Relaxed structures from a DFT study of an O vacancy holding one H in amorphous In-Zn oxide (In:Zn = 5:1)

They can include metastable forms and reference structures, such as a clean host or a free molecule. Learned potentials proposed many of the starting structures, and made any amorphous part.

A periodic cell (HIn60O101Zn12, charge +1), relaxed in r2SCAN:
174
Lattice="13.3101 0 0 0 13.3101 0 0 0 13.3101" pbc="T T T"
O 1.896 4.69 0.047
O 12.115 12.643 0.038
In 2.534 8.655 0.133
In 12.869 10.578 0.25
O 6.644 0.245 0.486
In 5.631 2.134 0.529
In 9.801 2.5 0.506
O 3.008 12.67 0.577
O 3.55 2.218 0.776
Zn 11.173 6.636 0.791
In 5.832 8.46 0.774
O 0.297 1.875 0.945
In 7.734 5.093 0.853
O 8.107 8.88 0.901
O 9.65 12.018 0.944
O 7.682 2.979 1.192
In 13.3 3.911 1.169
In 3.498 5.586 1.186
O 1.3 9.996 1.28
In 2.082 0.963 1.519
In 9.703 10.132 1.718
O 9.452 5.997 1.771
O 11.225 3.469 1.917
O 6.529 6.79 1.908
In 8.035 13.008 1.898
O 2.462 7.379 2.04
In 3.103 11.203 2.017
In 11.421 12.886 1.998
O 9.879 1.06 2.12
O 11.918 10.851 2.233
O 4.758 9.453 2.304
O 11.986 6.636 2.622
O 5.417 1.985 2.717
In 8.354 7.585 2.675
O 7.69 11.086 2.671
O 1.291 12.472 2.696
O 1.004 4.744 2.826
H 7.4 4.744 2.775
O 4.205 4.98 3.004
In 0.761 6.817 3.171
O 9.92 8.775 3.217
In 7.438 2.824 3.335
In 10.696 5.002 3.292
In 0.355 10.489 3.375
O 2.111 1.913 3.494
O 4.413 12.016 3.505
O 7.543 0.747 3.72
O 12.159 0.438 3.76
In 10.864 2.099 3.78
In 3.958 3.081 3.756
In 6.09 5.67 3.766
In 3.575 8.307 3.804
O 2.397 10.099 3.787
In 6.127 10.62 3.898
In 5.413 0.387 4.109
O 13.263 8.569 4.096
O 9.277 3.503 4.173
In 0.839 0.142 4.472
In 0.859 3.449 4.462
O 12.116 3.746 4.538
In 11.362 7.982 4.504
O 7.682 6.923 4.579
O 6.117 3.77 4.725
O 2.111 6.969 4.917
O 4.901 6.957 4.891
O 9.658 11.771 4.954
O 10.707 6.035 5.146
O 4.707 9.66 5.227
O 13.106 11.553 5.194
In 3.29 11.205 5.4
O 6.327 12.318 5.406
O 10.108 1.13 5.52
O 4.527 1.709 5.489
O 2.715 3.814 5.482
In 8.279 13.293 5.613
In 11.357 12.659 5.745
Zn 6.264 8.036 5.81
O 7.202 9.743 5.751
O 2.388 12.994 5.761
O 0.555 1.85 5.886
In 3.62 5.64 6.031
O 10.002 8.455 6.058
Zn 9.271 2.966 6.177
Zn 11.843 4.783 6.269
In 8.946 6.572 6.299
In 9.138 10.337 6.342
In 2.614 1.677 6.429
O 7.713 1.79 6.683
In 5.898 2.858 6.671
In 1.56 8.01 6.706
O 1.967 10.085 6.72
Zn 13.198 10.41 6.84
O 12.803 8.303 6.932
O 8.295 4.703 7.101
In 6.204 11.018 7.145
O 10.904 3.337 7.236
O 5.08 4.664 7.26
Zn 12.399 1.942 7.388
O 3.354 7.157 7.381
O 7.181 7.309 7.442
O 11.236 10.777 7.383
O 8.119 11.982 7.447
O 13.285 5.078 7.52
O 11.948 0.096 7.587
O 4.316 11.777 7.579
In 10.907 8.72 8.007
O 10.657 6.522 8.124
O 3.16 1.37 8.32
O 8.98 9.504 8.449
In 6.509 5.563 8.504
In 2.502 11.037 8.524
Zn 7.762 1.377 8.627
O 5.821 1.745 8.661
In 9.743 4.591 8.674
In 12.81 6.706 8.717
O 0.386 10.885 8.858
In 4.62 0.028 9.036
O 0.236 2.165 9
O 1.306 7.832 9.02
Zn 13.031 3.937 9.174
O 6.458 10.318 9.228
In 11.931 12.056 9.155
In 7.328 8.392 9.296
In 3.446 7.518 9.401
In 8.517 11.36 9.526
O 8.642 2.864 9.627
O 5.585 7.203 9.806
O 3.365 9.602 9.798
O 8.514 0.15 9.88
In 1.882 1.4 9.941
O 8.304 5.675 9.861
O 12.022 8.46 9.86
O 11.139 3.743 9.982
O 2.801 12.531 9.985
Zn 4.995 2.727 10.203
O 5.806 4.471 10.189
In 0.663 9.291 10.4
O 10.583 10.975 10.447
O 13.091 5.453 10.459
In 10.211 1.827 10.593
O 11.567 0.229 10.727
O 5.545 12.538 10.743
O 3.221 2.716 10.817
O 3.082 6.128 10.89
O 8.593 8.554 11.023
In 4.961 10.48 10.969
In 7.599 3.912 11.167
In 10.647 8.858 11.348
Zn 8.643 6.665 11.561
In 7.226 0.183 11.742
In 5.052 5.94 11.652
O 0.503 10.887 11.729
O 8.25 11.52 11.73
O 1.354 0.63 11.79
O 6.363 2.201 11.753
In 11.291 4.803 11.767
In 1.191 5.991 11.864
In 2.282 12.045 12.03
O 10.503 6.825 12.203
O 1.012 8.045 12.151
O 6.074 9.278 12.209
In 10.245 12.297 12.16
O 9.277 0.964 12.369
In 12.813 1.079 12.407
O 11.482 2.653 12.397
O 7.082 5.891 12.39
O 9.232 4.187 12.547
Zn 7.891 9.789 12.455
O 3.45 10.336 12.537
Zn 3.148 3.323 12.579
O 4.804 4.44 13.203
O 11.005 9.686 13.195
O 12.593 5.449 13.276
O 4.206 7.276 13.29

A periodic cell (HIn60O101Zn12, charge +1), relaxed in HSE06:
174
Lattice="13.3101 0 0 0 13.3101 0 0 0 13.3101" pbc="T T T"
O 1.895 4.717 0.042
O 12.092 12.651 0.046
In 2.532 8.681 0.131
In 12.865 10.586 0.265
O 6.672 0.236 0.48
In 5.653 2.098 0.534
In 9.802 2.488 0.51
O 2.952 12.646 0.58
O 3.59 2.165 0.714
Zn 11.167 6.619 0.794
In 5.811 8.479 0.789
O 0.354 1.909 0.895
In 7.748 5.083 0.852
O 8.102 8.888 0.903
O 9.643 11.997 0.955
O 7.675 2.982 1.204
In 13.308 3.92 1.171
In 3.498 5.617 1.171
O 1.296 10.001 1.285
In 2.104 0.978 1.514
In 9.713 10.103 1.678
O 9.448 5.985 1.783
O 11.231 3.449 1.924
O 6.524 6.81 1.903
In 8.028 12.986 1.909
O 2.448 7.38 2.049
In 11.398 12.87 2.004
O 9.875 1.048 2.115
In 3.071 11.222 2.05
O 11.925 10.854 2.232
O 4.707 9.464 2.284
O 11.982 6.622 2.634
O 5.408 1.975 2.722
In 8.343 7.575 2.661
O 7.651 11.09 2.687
O 1.286 12.482 2.708
O 0.971 4.754 2.839
H 7.403 4.759 2.767
O 4.216 4.972 2.967
In 0.758 6.826 3.182
O 9.902 8.769 3.186
In 7.438 2.82 3.335
In 10.709 4.979 3.293
In 0.34 10.487 3.392
O 2.133 1.942 3.467
O 4.413 12.026 3.509
O 12.153 0.431 3.745
O 7.536 0.746 3.719
In 6.08 5.677 3.749
In 10.864 2.086 3.779
In 3.973 3.096 3.756
In 3.56 8.318 3.795
O 2.373 10.108 3.804
In 6.108 10.644 3.916
In 5.408 0.392 4.117
O 13.221 8.568 4.085
O 9.283 3.484 4.161
In 0.827 0.135 4.471
In 0.871 3.442 4.451
O 12.127 3.728 4.545
In 11.328 7.967 4.458
O 7.674 6.932 4.57
O 6.122 3.775 4.706
O 2.107 7.004 4.921
O 4.889 6.95 4.885
O 9.651 11.764 4.995
O 10.697 6.032 5.131
O 4.692 9.66 5.188
O 13.1 11.561 5.204
In 3.281 11.193 5.41
O 6.326 12.336 5.415
O 10.11 1.113 5.511
O 4.536 1.726 5.489
O 2.725 3.831 5.467
In 8.278 13.295 5.612
O 2.412 12.998 5.708
Zn 6.272 8.03 5.801
O 7.173 9.76 5.79
In 11.349 12.645 5.762
O 0.587 1.84 5.865
In 3.628 5.641 6.037
O 10.006 8.455 6.044
Zn 9.286 2.96 6.179
Zn 11.843 4.784 6.274
In 8.945 6.571 6.284
In 2.63 1.657 6.413
In 9.121 10.325 6.359
O 7.713 1.795 6.685
In 5.911 2.865 6.658
In 1.566 8.015 6.718
O 1.977 10.085 6.745
Zn 13.204 10.416 6.867
O 12.833 8.31 6.982
O 8.327 4.717 7.103
O 10.915 3.334 7.245
O 5.12 4.673 7.244
In 6.217 11.057 7.168
Zn 12.417 1.923 7.397
O 3.305 7.107 7.408
O 7.196 7.304 7.443
O 11.246 10.766 7.403
O 8.128 11.987 7.45
O 13.28 5.11 7.529
O 11.956 0.077 7.588
O 4.323 11.777 7.586
In 10.911 8.711 7.994
O 10.675 6.529 8.129
O 3.131 1.331 8.306
O 8.996 9.507 8.449
In 6.528 5.567 8.513
Zn 7.747 1.385 8.642
In 2.518 11.01 8.552
O 5.798 1.738 8.653
In 9.76 4.597 8.672
In 12.825 6.724 8.732
O 0.396 10.894 8.891
In 4.604 0.025 9.042
O 0.248 2.194 8.993
O 1.314 7.86 9.068
Zn 13.032 3.962 9.169
O 6.494 10.334 9.234
In 11.929 12.051 9.163
In 7.329 8.41 9.274
In 3.46 7.525 9.407
In 8.522 11.363 9.532
O 8.665 2.852 9.639
O 3.473 9.594 9.74
O 5.611 7.199 9.799
O 8.477 0.135 9.888
In 1.877 1.415 9.931
O 8.315 5.644 9.859
O 11.997 8.465 9.873
O 11.139 3.767 9.997
O 2.814 12.508 9.989
Zn 4.999 2.738 10.206
O 5.827 4.472 10.19
In 0.612 9.287 10.424
O 13.109 5.468 10.469
O 10.58 10.986 10.461
In 10.225 1.845 10.616
O 11.549 0.234 10.721
O 5.544 12.541 10.738
O 3.219 2.704 10.813
O 3.112 6.137 10.882
O 8.582 8.547 11.013
In 4.965 10.498 10.974
In 7.611 3.898 11.166
In 10.627 8.854 11.355
Zn 8.638 6.654 11.542
In 5.068 5.941 11.649
In 7.225 0.176 11.734
O 1.306 0.594 11.726
O 8.26 11.52 11.736
O 6.376 2.201 11.765
In 11.293 4.804 11.775
In 1.226 6 11.843
O 0.49 10.869 11.753
In 2.26 12.043 12.02
O 10.494 6.815 12.196
O 1.034 8.035 12.155
O 6.049 9.315 12.243
In 10.232 12.318 12.157
O 9.279 0.966 12.367
In 12.809 1.072 12.415
O 11.477 2.636 12.396
O 7.091 5.864 12.394
Zn 7.872 9.785 12.444
O 3.415 10.337 12.476
Zn 3.162 3.341 12.578
O 9.233 4.164 12.555
O 4.774 4.476 13.186
O 11.028 9.649 13.203
O 12.569 5.426 13.286
O 4.195 7.304 13.293

A periodic cell (HIn60O101Zn12, charge +1), relaxed in r2SCAN:
174
Lattice="13.3101 0 0 0 13.3101 0 0 0 13.3101" pbc="T T T"
O 5.35 4.44 0.124
O 12.472 5.473 0.095
O 12.072 12.697 0.148
In 2.591 8.718 0.251
In 12.793 10.591 0.343
O 6.6 0.282 0.478
In 5.619 2.204 0.517
In 9.769 2.526 0.538
O 2.962 12.643 0.511
In 5.798 8.352 0.621
O 3.511 2.308 0.727
In 7.517 4.979 0.718
Zn 11.022 6.632 0.826
O 0.361 1.918 0.91
O 8.012 8.874 0.888
O 9.617 12.035 0.982
In 3.546 5.463 1.105
In 13.208 3.903 1.15
O 7.728 2.914 1.306
O 1.207 10.027 1.349
In 2.113 0.965 1.531
O 4.154 9.453 1.632
In 9.582 10.123 1.693
O 9.28 5.996 1.791
In 8.008 13.083 1.882
O 11.164 3.471 1.965
O 2.446 7.255 1.955
In 3.051 11.24 2.047
In 11.344 12.842 2.103
O 9.861 1.064 2.174
O 11.873 10.811 2.337
O 6.008 7.526 2.541
H 7.081 5.001 2.552
O 11.924 6.701 2.637
O 5.364 1.982 2.713
In 8.161 7.587 2.68
O 7.71 11.134 2.659
O 1.324 12.485 2.704
O 0.949 4.682 2.777
O 4.177 4.999 2.99
In 0.743 6.763 3.053
O 9.771 8.763 3.185
In 10.585 5.019 3.294
In 7.402 2.827 3.376
In 0.363 10.439 3.417
O 2.128 1.912 3.491
In 3.747 8.22 3.518
O 4.498 11.957 3.482
O 7.505 0.743 3.742
O 12.158 0.442 3.801
In 10.852 2.12 3.82
In 3.947 3.115 3.767
O 2.396 9.996 3.828
In 5.999 5.74 3.878
In 5.375 0.389 4.127
In 6.34 10.7 4.053
O 9.221 3.517 4.211
O 13.285 8.498 4.277
In 0.817 3.422 4.439
In 11.274 7.988 4.363
In 0.843 0.106 4.489
O 12.086 3.771 4.569
O 6.126 3.807 4.728
O 2.172 6.862 4.68
O 7.687 6.898 4.652
O 4.811 9.567 4.916
O 9.682 11.779 4.989
O 10.677 6.052 5.121
O 4.831 6.924 5.111
O 13.132 11.538 5.23
In 3.38 11.143 5.342
O 4.558 1.757 5.491
O 2.668 3.798 5.476
O 6.347 12.362 5.469
In 8.315 0.014 5.618
O 10.14 1.151 5.572
O 2.499 12.984 5.647
Zn 6.283 8.057 5.809
In 11.386 12.66 5.792
O 0.543 1.812 5.874
O 7.218 9.793 5.899
O 10.106 8.51 6.036
In 3.493 5.63 6.119
In 1.458 8.145 6.11
Zn 9.247 2.998 6.224
Zn 11.806 4.866 6.297
In 2.623 1.664 6.359
In 8.973 6.602 6.352
In 9.215 10.353 6.421
O 7.698 1.8 6.675
In 5.905 2.913 6.697
O 2.002 10.102 6.658
Zn 13.25 10.461 6.957
O 10.893 3.378 7.25
O 8.221 4.693 7.171
O 13 8.316 7.199
O 5.033 4.694 7.322
In 6.289 11.136 7.279
Zn 12.353 1.952 7.374
O 2.738 7.014 7.421
O 11.314 10.755 7.449
O 7.207 7.333 7.456
O 4.341 11.82 7.513
O 8.221 12.053 7.479
O 11.988 0.081 7.637
O 13.223 5.146 7.575
O 10.479 6.527 8.005
In 10.985 8.634 8.024
O 3.137 1.428 8.264
In 6.554 5.563 8.512
O 9.076 9.504 8.468
In 2.557 10.96 8.502
Zn 7.759 1.306 8.599
O 5.821 1.781 8.663
In 9.747 4.632 8.696
In 13.232 6.825 8.759
O 0.464 10.854 8.947
In 4.566 0.082 8.997
O 0.148 2.207 8.994
Zn 12.989 3.994 9.178
In 11.994 12.036 9.222
In 3.536 7.498 9.287
In 7.375 8.432 9.271
O 3.836 9.56 9.306
O 6.611 10.399 9.275
O 8.724 2.794 9.532
In 8.606 11.368 9.57
O 1.476 7.787 9.728
In 1.804 1.387 9.837
O 5.671 7.192 9.767
O 8.492 0.146 9.917
O 12.063 8.428 9.909
O 2.731 12.557 9.899
O 11.125 3.81 10.035
O 8.296 5.606 9.997
Zn 4.959 2.754 10.205
O 5.864 4.462 10.249
O 13.192 5.467 10.503
O 10.604 10.998 10.49
In 10.257 1.837 10.614
O 3.172 2.678 10.745
O 3.296 5.995 10.741
In 0.653 9.369 10.695
O 5.48 12.57 10.695
O 11.587 0.239 10.777
In 4.911 10.516 10.851
O 8.58 8.577 11.027
In 7.644 3.715 11.057
In 10.637 8.852 11.352
In 5.184 5.966 11.649
Zn 8.571 6.675 11.648
In 7.185 0.145 11.738
O 6.331 2.142 11.707
In 11.402 4.911 11.75
In 1.444 6.18 11.692
O 1.33 0.735 11.758
O 0.273 11.066 11.783
O 8.262 11.54 11.78
O 3.047 10.197 11.96
In 2.171 12.106 11.962
O 10.458 6.827 12.213
O 5.966 9.445 12.208
In 10.245 12.309 12.22
O 9.274 1.002 12.382
O 11.459 2.718 12.444
O 0.941 8.06 12.444
Zn 7.823 9.794 12.429
In 12.779 1.09 12.46
Zn 2.787 3.105 12.489
O 9.004 4.218 12.575
O 6.972 6.556 12.748
O 1.95 4.724 13.201
O 4.162 7.136 13.194
O 10.925 9.733 13.202

A periodic cell (HIn60O101Zn12, charge +1), relaxed in HSE06:
174
Lattice="13.3101 0 0 0 13.3101 0 0 0 13.3101" pbc="T T T"
O 5.352 4.444 0.124
O 12.468 5.439 0.119
O 12.05 12.702 0.134
In 2.592 8.735 0.26
In 12.782 10.598 0.347
O 6.624 0.289 0.476
In 5.631 2.196 0.522
In 9.746 2.527 0.537
O 2.918 12.638 0.518
In 5.793 8.38 0.638
O 3.537 2.258 0.695
In 7.492 4.972 0.713
Zn 11.016 6.607 0.835
O 0.395 1.946 0.862
O 8.013 8.882 0.888
O 9.612 12.021 0.981
In 3.576 5.501 1.103
In 13.175 3.889 1.198
O 7.715 2.916 1.325
O 1.191 10.028 1.353
In 2.117 0.975 1.53
O 4.14 9.458 1.656
In 9.573 10.115 1.679
O 9.288 5.981 1.802
In 8.005 13.068 1.887
O 11.15 3.453 1.975
O 2.444 7.267 1.974
In 3.037 11.252 2.053
In 11.332 12.843 2.089
O 9.854 1.056 2.163
O 11.88 10.833 2.33
O 6.046 7.512 2.514
H 7.11 5.012 2.553
O 5.359 1.976 2.722
O 11.93 6.674 2.655
In 8.174 7.57 2.667
O 7.697 11.137 2.675
O 1.327 12.505 2.711
O 0.919 4.689 2.797
O 4.187 4.989 2.973
In 0.743 6.769 3.067
O 9.784 8.747 3.152
In 10.584 5.004 3.304
In 7.404 2.817 3.382
In 0.349 10.437 3.417
O 2.135 1.941 3.47
In 3.712 8.244 3.531
O 4.495 11.969 3.481
O 7.501 0.738 3.743
O 12.15 0.44 3.783
In 10.845 2.105 3.82
In 3.952 3.119 3.761
O 2.377 10.02 3.829
In 6.001 5.744 3.857
In 5.372 0.393 4.127
In 6.325 10.72 4.063
O 9.227 3.498 4.208
O 13.26 8.504 4.266
In 0.83 3.418 4.444
In 11.263 7.975 4.353
In 0.832 0.1 4.488
O 12.095 3.746 4.572
O 7.69 6.896 4.647
O 6.135 3.812 4.713
O 2.16 6.897 4.696
O 4.794 9.582 4.897
O 9.67 11.773 5.024
O 10.67 6.046 5.118
O 4.829 6.927 5.077
O 13.124 11.549 5.226
In 3.366 11.144 5.337
O 4.56 1.767 5.485
O 2.68 3.814 5.47
O 6.34 12.371 5.471
In 8.306 0.012 5.625
O 10.133 1.133 5.563
O 2.507 12.987 5.617
Zn 6.299 8.044 5.794
In 11.375 12.649 5.788
O 0.572 1.802 5.86
O 7.193 9.802 5.905
O 10.099 8.512 6.025
In 3.518 5.636 6.111
In 1.466 8.142 6.15
Zn 9.255 2.987 6.229
Zn 11.801 4.853 6.297
In 8.973 6.596 6.35
In 2.637 1.649 6.351
In 9.194 10.342 6.43
O 7.694 1.8 6.681
In 5.91 2.914 6.683
O 2.006 10.105 6.67
Zn 13.248 10.469 6.966
O 8.237 4.697 7.18
O 13.005 8.315 7.208
O 10.898 3.373 7.263
O 5.066 4.698 7.305
In 6.286 11.144 7.284
Zn 12.367 1.928 7.386
O 2.794 7.027 7.409
O 7.218 7.327 7.455
O 11.314 10.74 7.459
O 4.346 11.815 7.53
O 8.209 12.044 7.477
O 11.987 0.058 7.625
O 13.21 5.179 7.585
O 10.462 6.537 8.004
In 10.977 8.633 8.011
O 3.111 1.388 8.256
In 6.566 5.565 8.515
O 9.077 9.509 8.467
In 2.556 10.959 8.515
Zn 7.739 1.32 8.618
O 5.793 1.778 8.656
In 9.75 4.636 8.697
In 13.219 6.837 8.777
In 4.554 0.074 9.006
O 0.164 2.223 8.989
O 0.46 10.868 8.959
Zn 12.998 4.01 9.166
In 11.976 12.03 9.217
In 3.548 7.52 9.28
In 7.381 8.437 9.257
O 3.819 9.573 9.347
O 6.612 10.39 9.269
O 8.746 2.782 9.556
In 8.588 11.367 9.574
O 5.687 7.2 9.749
O 1.477 7.813 9.685
In 1.803 1.39 9.838
O 8.424 0.121 9.924
O 12.046 8.428 9.912
O 2.737 12.543 9.905
O 11.133 3.847 10.044
O 8.296 5.58 9.988
Zn 4.95 2.769 10.204
O 5.869 4.473 10.255
O 13.236 5.476 10.515
O 10.593 11.012 10.496
In 10.277 1.877 10.648
O 3.159 2.674 10.746
O 3.33 6.039 10.733
In 0.632 9.353 10.686
O 5.469 12.561 10.696
O 11.563 0.253 10.762
In 4.907 10.522 10.875
O 8.591 8.559 11.012
In 7.635 3.702 11.054
In 10.631 8.849 11.36
In 5.207 5.993 11.645
Zn 8.586 6.65 11.635
In 7.167 0.137 11.732
O 1.28 0.688 11.711
O 6.326 2.138 11.709
In 11.459 4.931 11.742
In 1.497 6.179 11.687
O 0.289 11.023 11.802
O 8.261 11.535 11.784
O 3.085 10.226 12.014
In 2.163 12.097 11.961
O 10.477 6.808 12.201
O 5.962 9.446 12.219
In 10.22 12.335 12.208
O 9.272 1.01 12.375
O 11.446 2.711 12.442
O 0.997 8.047 12.414
Zn 7.822 9.775 12.41
In 12.77 1.088 12.456
Zn 2.816 3.128 12.5
O 8.957 4.194 12.587
O 6.985 6.542 12.736
O 2.011 4.762 13.195
O 4.18 7.158 13.203
O 10.944 9.692 13.214

A periodic cell (HIn60O101Zn12, net moment 1 μB), relaxed in r2SCAN:
174
Lattice="13.3101 0 0 0 13.3101 0 0 0 13.3101" pbc="T T T"
O 4.449 7.265 0.014
O 11.102 9.228 0.071
O 12.107 12.68 0.131
In 2.532 8.694 0.165
In 12.778 10.511 0.377
O 6.688 0.282 0.489
O 2.842 12.546 0.485
In 5.64 2.141 0.578
In 9.848 2.468 0.553
Zn 11.426 7.139 0.6
O 3.571 2.075 0.693
O 0.367 1.884 0.836
O 8.042 8.775 0.781
In 7.752 5.04 0.897
In 5.742 8.747 0.859
O 9.69 11.975 0.915
In 0.027 3.919 1.078
In 3.533 5.603 1.165
O 7.629 3.007 1.365
O 1.167 9.97 1.415
In 2.078 0.914 1.492
O 2.078 7.092 1.496
O 3.933 9.453 1.687
In 9.559 10.087 1.687
O 11.25 3.478 1.89
In 8.061 13.032 1.895
O 9.205 6.017 1.985
In 2.984 11.24 2.101
In 11.386 12.832 2.08
O 9.871 1.046 2.161
O 11.85 10.802 2.348
O 11.923 6.771 2.48
H 4.568 6.993 2.615
O 7.817 11.137 2.661
O 1.288 12.451 2.724
O 5.377 1.857 2.774
O 0.857 4.69 2.839
In 8.119 7.655 2.777
O 4.205 4.775 2.942
O 6.276 8.662 2.938
In 0.723 6.784 2.979
In 10.674 5.026 3.196
O 9.746 8.803 3.235
O 2.029 1.907 3.448
In 7.417 2.728 3.439
In 0.346 10.461 3.437
O 4.537 11.829 3.483
In 3.864 8.307 3.661
O 12.173 0.446 3.775
O 7.539 0.671 3.772
In 10.872 2.111 3.828
In 3.895 2.958 3.769
In 5.903 5.688 3.852
O 2.355 9.934 3.998
In 6.407 10.526 4.036
In 5.385 0.271 4.184
O 9.246 3.487 4.169
O 13.258 8.486 4.219
In 11.254 7.987 4.335
In 0.851 0.134 4.495
In 0.778 3.436 4.504
O 12.045 3.756 4.588
O 7.59 6.79 4.645
O 2.227 6.906 4.575
O 6.188 3.804 4.713
O 10.646 6.058 5.005
O 9.717 11.727 5.045
O 4.785 9.562 5.187
O 4.854 6.821 5.253
O 13.164 11.567 5.258
O 4.601 1.739 5.531
O 2.661 3.747 5.498
In 3.422 11.168 5.463
O 6.398 12.249 5.456
O 2.62 13.064 5.485
O 10.142 1.122 5.559
In 8.331 13.251 5.657
In 11.398 12.642 5.83
O 0.563 1.796 5.92
Zn 6.247 8.03 5.879
In 1.473 8.3 5.875
O 7.29 9.707 5.931
O 10.126 8.454 6.044
Zn 9.27 2.944 6.204
In 3.447 5.583 6.17
Zn 11.718 4.964 6.319
In 8.917 6.528 6.297
In 2.658 1.639 6.42
In 9.275 10.298 6.501
O 7.724 1.753 6.703
In 5.978 2.937 6.692
O 1.976 10.138 6.705
Zn 13.267 10.491 7.042
O 13.067 8.3 7.116
O 8.128 4.609 7.156
O 10.874 3.388 7.264
In 6.285 11.031 7.278
Zn 12.36 1.99 7.388
O 4.982 4.636 7.355
O 13.297 5.157 7.386
O 2.594 6.915 7.498
O 7.202 7.286 7.484
O 11.332 10.741 7.473
O 4.352 11.763 7.474
O 8.235 11.987 7.501
O 11.954 0.129 7.66
O 10.446 6.375 7.813
In 11.071 8.443 7.999
O 2.941 1.144 8.341
In 6.516 5.536 8.533
In 0.584 6.84 8.479
O 9.179 9.408 8.537
O 5.769 1.724 8.632
In 2.569 10.584 8.647
Zn 7.736 1.355 8.663
In 9.677 4.601 8.69
O 0.077 2.396 9.017
O 0.452 10.977 8.984
In 4.541 13.288 8.985
Zn 12.881 4.208 9.099
O 4.252 9.496 9.172
In 11.985 12.065 9.227
In 7.386 8.421 9.262
O 1.685 8.48 9.337
O 6.723 10.414 9.307
In 3.604 7.56 9.389
In 8.643 11.382 9.57
O 8.643 2.874 9.662
O 5.696 7.143 9.842
O 8.645 0.202 9.886
In 1.761 1.746 9.889
O 12.003 8.421 9.904
O 8.315 5.676 9.951
O 11.119 3.922 10.062
O 3.137 12.043 10.053
Zn 5.065 2.676 10.231
O 5.807 4.455 10.227
O 0.165 5.691 10.198
In 10.241 1.873 10.592
O 10.642 10.984 10.579
O 5.678 12.662 10.632
In 0.446 9.353 10.672
O 11.574 0.264 10.755
O 3.263 2.781 10.78
In 4.901 10.644 10.849
O 3.107 6.28 10.955
O 8.509 8.605 11.087
In 7.605 3.936 11.204
In 10.587 8.868 11.326
O 1.294 0.564 11.501
Zn 8.553 6.739 11.633
In 7.261 0.219 11.736
In 5.062 5.938 11.693
O 6.399 2.228 11.796
O 0.209 11.03 11.83
O 8.314 11.599 11.761
In 11.156 4.829 11.898
In 1.179 6.077 11.948
O 3.035 10.064 11.94
In 2.133 11.982 11.925
O 10.429 6.818 12.191
In 10.27 12.399 12.188
O 9.283 1.025 12.395
In 12.845 1.047 12.39
O 11.502 2.658 12.402
O 0.789 8.09 12.353
O 5.917 9.805 12.418
Zn 7.799 9.886 12.431
O 7.073 5.866 12.468
Zn 3.161 3.295 12.583
O 9.19 4.145 12.679
O 4.8 4.378 13.22
O 12.614 5.511 13.203
O 1.889 4.603 13.297
